Relaxed crystal structures

RbCrV2O7 (P2/c), relaxed in r2SCAN:
{"group": "P2/c", "cell": {"a": 8.419, "b": 4.855, "c": 6.86, "beta": 101.05}, "sites": [["Rb", "2e", 0, 0.3909, 0.25], ["Cr", "2b", 0.5, 0.5, 0], ["V", "4g", 0.3308, 0.0037, 0.124], ["O", "2f", 0.5, 0.7132, 0.25], ["O", "4g", 0.1546, 0.1225, 0.6219], ["O", "4g", 0.2977, 0.3228, 0.0209], ["O", "4g", 0.3889, 0.1599, 0.3881]]}

PrVO3 (Pnma), relaxed in r2SCAN:
{"group": "Pnma", "cell": {"a": 5.659, "b": 7.67, "c": 5.507}, "sites": [["Pr", "4c", 0.049, 0.25, 0.4877], ["V", "4a", 0, 0, 0], ["O", "4c", 0.4839, 0.25, 0.576], ["O", "8d", 0.2101, 0.542, 0.7088]]}

ErVO3 (Pnma), relaxed in r2SCAN:
{"group": "Pnma", "cell": {"a": 5.648, "b": 7.479, "c": 5.203}, "sites": [["Er", "4c", 0.074, 0.25, 0.4788], ["V", "4a", 0, 0, 0], ["O", "4c", 0.4528, 0.25, 0.6198], ["O", "8d", 0.1883, 0.5588, 0.6921]]}

RbVBr3 (P63/mmc), relaxed in r2SCAN:
{"group": "P6_3/mmc", "cell": {"a": 7.488, "c": 6.269}, "sites": [["Rb", "2c", "1/3", "2/3", 0.25], ["V", "2a", 0, 0, 0], ["Br", "6h", 0.837, 0.674, 0.25]]}

CsVOF3 (Pbam), relaxed in r2SCAN:
{"group": "Pbam", "cell": {"a": 9.123, "b": 11.575, "c": 3.9}, "sites": [["Cs", "4g", 0.0076, 0.1981, 0], ["V", "4h", 0.1774, 0.5318, 0.5], ["O", "4h", 0.1652, 0.9708, 0.5], ["F", "4g", 0.1516, 0.545, 0], ["F", "4h", 0.0456, 0.3999, 0.5], ["F", "4h", 0.2237, 0.69, 0.5]]}

VO(SeO3) (P21/c), relaxed in r2SCAN:
{"group": "P2_1/c", "cell": {"a": 3.972, "b": 9.82, "c": 8.04, "beta": 98.73}, "sites": [["V", "4e", 0.0299, 0.0039, 0.3062], ["Se", "4e", 0.189, 0.7089, 0.5312], ["O", "4e", 0.0167, 0.1298, 0.5039], ["O", "4e", 0.1105, 0.1151, 0.893], ["O", "4e", 0.1242, 0.6636, 0.3256], ["O", "4e", 0.4346, 0.5058, 0.8059]]}

Cs2V3O8 (P4bm), relaxed in r2SCAN:
{"group": "P4bm", "cell": {"a": 8.907, "c": 6.093}, "sites": [["Cs", "4c", 0.1707, 0.6707, 0], ["V", "2a", 0, 0, 0.4724], ["V", "4c", 0.3665, 0.8665, 0.4772], ["O", "2a", 0, 0, 0.7349], ["O", "2b", 0.5, 0, 0.3708], ["O", "4c", 0.3703, 0.8703, 0.7447], ["O", "8d", 0.0836, 0.1929, 0.3783]]}

CsCrV2O7 (P2/c), relaxed in r2SCAN:
{"group": "P2/c", "cell": {"a": 8.859, "b": 4.879, "c": 6.883, "beta": 100.52}, "sites": [["Cs", "2e", 0, 0.3826, 0.25], ["Cr", "2b", 0.5, 0.5, 0], ["V", "4g", 0.3404, 0.0046, 0.1257], ["O", "2f", 0.5, 0.7132, 0.25], ["O", "4g", 0.1722, 0.1184, 0.6255], ["O", "4g", 0.3092, 0.3218, 0.0238], ["O", "4g", 0.3952, 0.1595, 0.3896]]}
